Relaxed structures: Cr on AlGaSb2(110)

The contact is strained to fit the semiconductor's face, in one or more orientations, and the learned potential PET-MAD chose the terminations. DFT then relaxed each cell, with the semiconductor's middle held.

A periodic cell with two interfaces (Al12Cr61Ga15Sb25), relaxed in r2SCAN:
113
Lattice="4.3582 6.1521 0 -4.3582 6.1521 0 0.4627 1.8356 40.4098" pbc="T T T"
Ga 0 6.152 1.09
Sb -2.179 7.684 1.09
Sb 2.179 7.684 1.09
Ga 0 12.304 1.09
Sb 0 4.62 3.269
Al -2.179 9.228 3.269
Al 2.179 9.228 3.269
Sb 0 10.772 3.269
Ga 0 6.152 5.448
Sb -2.179 7.684 5.448
Sb 2.179 7.684 5.448
Ga 0 12.304 5.448
Sb -0.033 10.652 7.544
Sb 0.026 4.683 7.646
Al 2.231 9.29 7.565
Al -2.247 9.168 7.672
Ga -0.064 12.241 9.609
Sb 2.329 7.807 9.741
Ga 0.096 6.3 9.808
Sb -2.264 7.612 9.888
Sb -0.026 4.917 12.128
Sb 3.499 5.319 12.149
Al 3.081 8.419 12.324
Ga -2.702 8.649 12.324
Sb 0.26 8.603 12.305
Cr 1.728 4.58 14.229
Al -2.677 6.553 14.211
Cr 0.227 2.565 14.363
Cr -1.211 4.445 14.38
Cr 0.194 6.58 14.364
Cr 3.2 6.635 14.353
Cr -1.253 8.711 14.413
Cr 1.688 8.661 14.439
Cr 0.219 10.598 14.387
Cr 0.232 4.534 16.295
Cr -1.168 6.594 16.301
Cr 1.678 6.574 16.259
Cr -2.684 8.637 16.265
Cr 0.235 8.641 16.348
Cr 3.146 8.647 16.334
Cr -1.211 10.701 16.288
Cr 1.686 10.727 16.275
Cr 0.191 12.75 16.309
Cr 1.682 4.537 18.248
Cr 0.235 6.581 18.242
Cr 0.235 2.491 18.259
Cr -1.214 4.545 18.259
Cr -2.673 6.602 18.274
Cr 3.139 6.592 18.256
Cr -1.219 8.645 18.265
Cr 1.685 8.644 18.254
Cr 0.228 10.695 18.255
Cr 0.233 4.544 20.21
Cr -1.228 6.594 20.216
Cr 1.69 6.594 20.224
Cr -2.677 8.648 20.224
Cr 0.229 8.637 20.207
Cr 3.146 8.641 20.215
Cr -1.219 10.693 20.214
Cr 1.684 10.689 20.217
Cr 0.235 12.738 20.207
Cr 0.233 2.478 22.151
Cr -1.225 4.537 22.171
Cr 1.69 4.538 22.176
Cr -2.677 6.587 22.171
Cr 0.234 6.59 22.171
Cr 3.14 6.585 22.164
Cr -1.223 8.649 22.175
Cr 1.686 8.648 22.181
Cr 0.232 10.701 22.176
Cr 0.231 4.505 24.135
Cr -1.223 6.589 24.089
Cr 1.688 6.59 24.093
Cr -2.63 8.632 24.115
Cr 3.091 8.624 24.11
Cr -1.228 10.705 24.143
Cr 1.69 10.701 24.141
Cr 0.23 8.667 24.157
Cr 0.235 12.753 24.179
Cr -1.243 4.62 26.036
Cr 1.678 4.629 26.041
Cr 0.254 6.579 25.958
Cr -1.223 8.631 26.048
Cr 1.725 8.634 26.047
Cr -2.656 6.52 26.069
Cr 3.113 6.507 26.121
Ga 0.226 2.517 26.187
Cr 0.233 10.676 26.155
Ga -1.114 6.809 27.963
Ga 1.567 6.948 28.039
Ga 0.243 12.82 28.096
Sb -1.449 10.058 28.235
Sb 1.882 10.01 28.26
Sb 0.449 6.446 30.531
Al -1.822 4.964 30.626
Al 2.648 4.906 30.715
Sb 0.395 12.669 30.742
Ga 0.454 7.959 32.764
Sb -1.723 9.476 32.83
Sb 2.597 9.537 32.782
Ga 0.418 1.913 32.868
Al -1.716 4.912 34.962
Al 2.642 4.912 34.962
Sb 0.463 6.456 34.962
Sb 0.463 12.608 34.962
Ga 0.463 1.836 37.141
Ga 0.463 7.988 37.141
Sb -1.716 9.52 37.141
Sb 2.642 9.52 37.141
Al -1.716 4.912 39.32
Al 2.642 4.912 39.32
Sb 0.463 6.456 39.32
Sb 0.463 12.608 39.32

A periodic cell with two interfaces (Al16Cr61Ga15Sb28), relaxed in r2SCAN:
120
Lattice="4.3582 6.1521 0 -4.3582 6.1521 0 2.7586 -2.2889 44.3965" pbc="T T T"
Ga 0 6.152 1.09
Ga 4.358 6.152 1.09
Sb -2.179 7.684 1.09
Sb 2.179 7.684 1.09
Al 2.179 3.076 3.269
Sb 0 4.62 3.269
Al 2.179 9.228 3.269
Sb 0 10.772 3.269
Ga 0 6.152 5.448
Ga 4.358 6.152 5.448
Sb -2.179 7.684 5.448
Sb 2.179 7.684 5.448
Al 2.19 3.087 7.624
Sb -0.013 4.606 7.627
Al 2.164 9.216 7.627
Sb 0.009 10.787 7.621
Ga 4.363 6.214 9.744
Ga -0.021 6.133 9.791
Sb 2.151 7.641 9.777
Sb -2.159 7.718 9.82
Sb -0.071 4.512 11.923
Sb 4.474 4.673 11.878
Al 2.251 3.166 11.971
Al 2.123 9.105 11.971
Sb 2.224 1.79 14.325
Ga -0.39 5.519 14.336
Ga 5.091 5.457 14.405
Sb 2.393 6.34 14.393
Al 1.679 9.024 14.518
Cr 0.239 0.989 16.404
Ga -0.65 3.61 16.356
Cr -1.598 6.308 16.44
Cr 3.256 4.953 16.508
Cr 0.805 5.732 16.533
Cr -0.237 8.433 16.48
Cr 1.184 10.473 16.528
Cr 1.835 2.934 16.607
Cr 2.187 7.716 16.608
Cr 2.219 1.584 18.416
Cr 3.702 3.621 18.448
Cr 1.235 4.326 18.418
Cr 5.141 5.692 18.405
Cr 2.736 6.35 18.445
Cr 0.274 7.052 18.433
Cr 1.77 9.109 18.448
Cr -0.167 2.214 18.454
Cr -1.183 5.037 18.454
Cr 0.293 0.907 20.382
Cr 1.755 2.947 20.403
Cr -0.674 3.633 20.402
Cr 3.198 5.003 20.385
Cr 0.781 5.686 20.392
Cr -1.646 6.357 20.387
Cr 2.223 7.741 20.398
Cr -0.191 8.419 20.377
Cr 1.257 10.476 20.409
Cr 2.23 1.591 22.337
Cr -0.193 2.264 22.342
Cr 1.263 4.319 22.338
Cr -1.158 5.001 22.332
Cr 5.143 5.681 22.34
Cr 2.72 6.363 22.337
Cr 0.294 7.043 22.339
Cr 1.736 9.105 22.338
Cr 3.684 3.632 22.35
Cr 0.301 0.897 24.283
Cr 1.745 2.951 24.283
Cr -0.676 3.637 24.289
Cr 3.205 5.002 24.274
Cr 0.769 5.69 24.272
Cr -1.651 6.367 24.302
Cr 2.229 7.733 24.294
Cr -0.2 8.427 24.297
Cr 1.266 10.468 24.278
Cr -0.194 2.258 26.243
Cr 3.71 3.591 26.242
Cr 1.29 4.312 26.227
Cr -1.17 4.992 26.226
Cr 2.701 6.395 26.213
Cr 1.746 9.094 26.236
Cr 2.237 1.572 26.254
Cr 5.109 5.695 26.286
Cr 0.277 7.058 26.252
Cr 1.703 2.939 28.122
Cr 5.689 4.29 28.138
Cr 0.67 5.701 28.081
Cr 2.779 0.2 28.224
Cr 0.308 0.983 28.191
Cr 4.123 2.349 28.234
Cr -0.712 3.6 28.153
Cr 2.282 7.636 28.155
Al 3.184 5.026 28.344
Ga 0.9 4.253 30.104
Al 5.141 5.555 30.223
Al 0.422 6.892 30.25
Sb 2.137 9.128 30.31
Sb 2.22 1.768 30.445
Sb 0.441 5.388 32.487
Sb 4.362 5.154 32.742
Ga -1.919 4.149 32.803
Sb 2.808 2.439 34.399
Al 0.656 0.85 34.57
Al 0.561 7.006 34.707
Sb 2.784 8.477 34.684
Ga 2.793 3.792 36.7
Ga -1.621 3.904 36.81
Sb 0.61 5.356 36.8
Sb 4.922 5.431 36.762
Al 0.579 0.787 38.949
Sb 2.759 2.331 38.949
Al 0.579 6.939 38.949
Sb 2.759 8.483 38.949
Ga -1.6 3.863 41.128
Ga 2.759 3.863 41.128
Sb 0.579 5.395 41.128
Sb 4.938 5.395 41.128
Al 0.579 0.787 43.307
Sb 2.759 2.331 43.307
Al 0.579 6.939 43.307
Sb 2.759 8.483 43.307

A periodic cell with two interfaces (Al18Cr86Ga17Sb37), relaxed in r2SCAN:
158
Lattice="0 6.1521 0 -13.0747 0 0 4.0533 2.3164 37.0538" pbc="T T T"
Sb -10.896 1.532 1.09
Sb -6.537 1.532 1.09
Sb -2.179 1.532 1.09
Ga -8.716 6.152 1.09
Ga -4.358 6.152 1.09
Ga 0 6.152 1.09
Al -10.896 3.076 3.269
Al -6.537 3.076 3.269
Al -2.179 3.076 3.269
Sb -8.717 4.62 3.269
Sb -4.358 4.62 3.269
Sb 0 4.62 3.269
Sb -10.896 1.532 5.448
Sb -6.537 1.532 5.448
Sb -2.179 1.532 5.448
Ga -8.717 6.152 5.448
Ga -4.358 6.152 5.448
Ga 0 6.152 5.448
Sb -4.347 4.471 7.499
Al -11.007 3.064 7.626
Al -6.646 3.088 7.635
Al -2.02 3.176 7.631
Sb -8.8 4.613 7.705
Sb 0.094 4.875 7.771
Ga -4.38 6.328 9.299
Sb -11.534 1.056 9.396
Sb -6.712 1.34 9.653
Sb -2.211 1.618 9.784
Ga -9.201 5.987 10.032
Sb -9.733 2.808 11.636
Sb -6.89 4.344 11.702
Sb -0.261 4.316 11.809
Sb -4.053 5.501 11.829
Ga 0.84 1.547 12.006
Al -2.979 2.904 12.044
Al -5.601 1.825 12.094
Cr -8.002 6.892 12.131
Cr -1.606 6.755 12.305
Al -8.991 4.894 13.443
Cr -10.139 1.063 13.643
Cr -1.04 2.356 13.629
Cr -7.625 2.451 13.578
Cr -4.965 3.698 13.644
Cr -6.301 6.117 13.643
Cr -3.637 1.14 13.72
Cr -11.467 3.618 13.686
Cr -2.273 4.861 13.677
Cr 0.253 6.082 13.73
Cr -5.632 1.806 14.966
Cr 0.91 1.793 15.004
Cr -9.573 2.977 15.001
Cr -3.008 2.986 14.994
Cr -6.913 4.276 15.029
Cr -0.386 4.255 14.997
Cr -10.867 5.463 15.044
Cr -4.276 5.478 15.013
Cr -8.221 6.734 15.007
Cr -1.695 6.701 15.069
Cr -10.186 1.173 16.442
Cr -7.584 2.402 16.433
Cr -4.981 3.635 16.448
Cr -8.882 4.865 16.388
Cr -3.659 1.174 16.473
Cr -1.037 2.396 16.456
Cr 1.576 3.625 16.485
Cr -2.351 4.856 16.466
Cr -6.268 6.098 16.452
Cr 0.262 6.082 16.466
Cr -5.63 1.795 17.817
Cr 0.923 1.789 17.847
Cr -9.543 3.012 17.833
Cr -3.006 3.014 17.848
Cr -0.387 4.246 17.845
Cr -4.32 5.477 17.84
Cr -8.24 6.714 17.842
Cr -6.925 4.258 17.856
Cr -10.849 5.472 17.867
Cr -1.699 6.704 17.869
Cr -8.887 4.869 19.247
Cr -7.585 2.41 19.278
Cr -1.046 2.39 19.264
Cr -4.974 3.64 19.276
Cr 1.575 3.632 19.294
Cr -2.357 4.846 19.291
Cr -6.28 6.101 19.282
Cr 0.263 6.082 19.277
Cr -10.197 7.329 19.257
Cr -3.663 7.322 19.298
Cr -5.612 1.793 20.667
Cr 0.931 1.784 20.692
Cr -9.534 3.02 20.657
Cr -2.999 3.027 20.673
Cr -6.927 4.248 20.686
Cr -0.392 4.245 20.671
Cr -4.331 5.471 20.664
Cr 2.23 5.475 20.704
Cr -8.235 6.71 20.69
Cr -1.698 6.707 20.686
Cr -1.05 2.37 22.045
Cr -7.586 2.4 22.133
Cr 1.59 3.624 22.132
Cr -4.966 3.654 22.109
Cr -2.331 4.827 22.122
Cr -8.869 4.865 22.077
Cr -6.267 6.105 22.104
Cr 0.279 6.081 22.084
Cr -10.194 7.319 22.068
Cr -3.671 7.313 22.14
Cr -2.987 3.007 23.438
Cr 0.915 1.704 23.543
Cr -5.719 1.783 23.512
Cr -9.548 3.035 23.464
Cr -0.298 4.21 23.458
Cr -6.974 4.326 23.519
Cr -4.333 5.492 23.455
Cr -8.251 6.704 23.542
Cr -1.639 6.72 23.519
Cr 2.284 5.509 23.56
Cr -1.054 2.225 24.814
Cr -8.729 4.932 24.909
Cr 0.397 6.076 24.873
Cr -6.174 6.235 24.931
Cr -10.136 7.258 24.852
Ga -3.619 7.334 25.069
Ga -7.748 2.439 25.168
Sb -2.114 4.736 25.242
Sb 1.618 3.535 25.347
Sb -5.033 3.669 25.27
Al -7.104 4.673 26.891
Al 1.827 5.765 27.001
Sb -8.784 6.899 27.164
Sb -0.583 7.247 27.222
Sb -4.913 6.704 27.399
Al -2.57 5.551 27.733
Sb 1.927 4.058 29.263
Ga -4.751 2.287 29.421
Sb -6.87 3.841 29.404
Ga -9.06 2.342 29.456
Ga -0.144 2.407 29.488
Sb -2.476 3.699 29.549
Al -6.842 5.392 31.606
Al -2.484 5.392 31.606
Al 1.874 5.392 31.606
Sb -9.021 6.937 31.606
Sb -4.663 6.937 31.606
Sb -0.305 6.937 31.606
Ga -9.021 2.316 33.785
Ga -4.663 2.316 33.785
Ga -0.305 2.316 33.785
Sb -6.842 3.848 33.785
Sb -2.484 3.848 33.785
Sb 1.874 3.848 33.785
Al -6.842 5.392 35.964
Al -2.484 5.392 35.964
Al 1.874 5.392 35.964
Sb -9.021 6.937 35.964
Sb -4.663 6.937 35.964
Sb -0.305 6.937 35.964

A periodic cell with two interfaces (Al18Cr97Ga19Sb34), relaxed in r2SCAN:
168
Lattice="0 6.1521 0 -13.0747 0 0 -4.2308 -2.7134 38.3985" pbc="T T T"
Ga -13.075 0 1.09
Ga -8.716 0 1.09
Ga -4.358 0 1.09
Sb -10.896 1.532 1.09
Sb -6.537 1.532 1.09
Sb -2.179 1.532 1.09
Al -10.896 3.076 3.269
Al -6.537 3.076 3.269
Al -2.179 3.076 3.269
Sb -13.075 4.62 3.269
Sb -8.716 4.62 3.269
Sb -4.358 4.62 3.269
Ga -13.075 0 5.448
Ga -8.716 0 5.448
Ga -4.358 0 5.448
Sb -10.896 1.532 5.448
Sb -6.537 1.532 5.448
Sb -2.179 1.532 5.448
Al -10.879 3.043 7.607
Al -6.516 3.169 7.564
Sb -13.15 4.48 7.641
Sb -8.75 4.663 7.614
Sb -4.338 4.67 7.566
Al -2.356 2.885 7.728
Sb -13.118 1.566 9.987
Sb -6.085 1.947 9.959
Ga -2.957 1.899 10.025
Sb -10.001 2.093 10
Al -4.076 -0.5 10.079
Al -1.757 4.205 10.204
Ga -12.238 4.955 10.205
Al -9.427 5.224 10.2
Ga -6.752 5.341 10.316
Cr -2.466 -0.11 12.08
Cr -4.353 1.622 12.132
Cr -3.382 3.825 12.145
Cr -9.925 0.745 12.239
Cr -7.171 1.209 12.246
Cr -1.508 2.088 12.196
Cr -11.768 2.502 12.167
Cr -8.972 2.981 12.229
Cr -6.194 3.41 12.183
Cr -5.254 -0.587 12.3
Cr -12.728 0.313 12.251
Cr -13.591 4.271 12.276
Cr -10.84 4.707 12.262
Cr -8.074 5.163 12.327
Cr -3.842 -0.334 14.132
Cr -14.128 0.095 14.14
Cr -5.726 1.431 14.146
Cr -2.917 1.844 14.121
Cr -4.775 3.6 14.136
Cr -1.997 4.06 14.132
Cr -6.655 -0.777 14.21
Cr -11.318 0.544 14.175
Cr -8.525 0.986 14.198
Cr -13.185 2.294 14.174
Cr -10.374 2.734 14.174
Cr -7.574 3.181 14.187
Cr -12.244 4.477 14.191
Cr -9.457 4.93 14.214
Cr -2.446 -0.118 16.138
Cr -4.313 1.634 16.143
Cr -14.594 2.081 16.127
Cr -3.387 3.83 16.128
Cr -8.048 -1.002 16.185
Cr -5.239 -0.555 16.157
Cr -12.722 0.315 16.154
Cr -9.92 0.761 16.179
Cr -7.117 1.202 16.165
Cr -11.791 2.509 16.164
Cr -8.986 2.954 16.174
Cr -6.183 3.39 16.165
Cr -13.667 4.276 16.152
Cr -10.859 4.71 16.181
Cr -3.852 -0.346 18.131
Cr -14.129 0.114 18.136
Cr -2.921 1.864 18.131
Cr -13.187 2.295 18.132
Cr -4.78 3.617 18.138
Cr -15.054 4.055 18.136
Cr -12.253 4.497 18.143
Cr -9.449 -1.223 18.162
Cr -6.646 -0.776 18.157
Cr -11.325 0.538 18.154
Cr -8.517 0.978 18.159
Cr -5.713 1.413 18.155
Cr -10.383 2.737 18.162
Cr -7.578 3.163 18.165
Cr -8.047 -1.005 20.144
Cr -5.248 -0.575 20.145
Cr -2.449 -0.114 20.111
Cr -12.72 0.324 20.129
Cr -9.91 0.757 20.144
Cr -4.319 1.643 20.109
Cr -14.598 2.09 20.13
Cr -11.792 2.521 20.132
Cr -8.979 2.953 20.146
Cr -6.179 3.392 20.145
Cr -3.385 3.854 20.127
Cr -13.656 4.281 20.112
Cr -10.856 4.719 20.142
Cr -7.104 1.185 20.166
Cr -9.453 -1.213 22.126
Cr -3.85 -0.303 22.115
Cr -14.121 0.097 22.097
Cr -11.318 0.55 22.135
Cr -8.503 0.977 22.143
Cr -5.735 1.425 22.15
Cr -2.916 1.876 22.075
Cr -13.197 2.302 22.112
Cr -10.392 2.733 22.102
Cr -7.559 3.164 22.15
Cr -15.054 4.092 22.112
Cr -12.255 4.497 22.131
Cr -6.643 -0.804 22.168
Cr -4.766 3.572 22.16
Cr -10.838 -1.431 24.023
Cr -5.248 -0.623 24.02
Cr -15.489 -0.087 24.033
Cr -9.88 0.795 24.045
Cr -14.639 2.08 23.984
Cr -8.992 2.964 24.024
Cr -8.082 -1.026 24.065
Cr -12.804 0.331 24.11
Cr -11.818 2.509 24.063
Cr -3.31 3.907 24.058
Cr -13.668 4.281 24.102
Cr -7.038 1.15 24.163
Cr -6.181 3.399 24.203
Ga -4.274 1.613 24.31
Ga -13.341 2.473 26.089
Sb -11.212 -0.012 26.171
Ga -7.668 2.687 26.175
Sb -10.468 3.223 26.231
Ga -4.528 3.478 26.219
Sb -15.111 -1.291 26.32
Sb -6.66 -0.703 26.287
Al -15.199 0.315 28.53
Sb -4.254 1.953 28.469
Al -10.75 0.632 28.725
Sb -13.089 1.918 28.692
Sb -8.388 1.913 28.695
Al -6.318 0.31 28.756
Sb -10.774 -1.16 30.725
Ga -4.196 3.35 30.745
Sb -6.342 -1.259 30.849
Sb -15.207 -1.15 30.763
Ga -13.02 3.523 30.802
Ga -8.572 3.486 30.806
Al -15.126 0.363 32.951
Al -10.768 0.363 32.951
Al -6.41 0.363 32.951
Sb -12.947 1.907 32.951
Sb -8.589 1.907 32.951
Sb -4.231 1.907 32.951
Sb -15.126 -1.182 35.13
Sb -10.768 -1.182 35.13
Sb -6.41 -1.182 35.13
Ga -12.947 3.439 35.13
Ga -8.589 3.439 35.13
Ga -4.231 3.439 35.13
Al -15.126 0.363 37.309
Al -10.768 0.363 37.309
Al -6.41 0.363 37.309
Sb -12.947 1.907 37.309
Sb -8.589 1.907 37.309
Sb -4.231 1.907 37.309
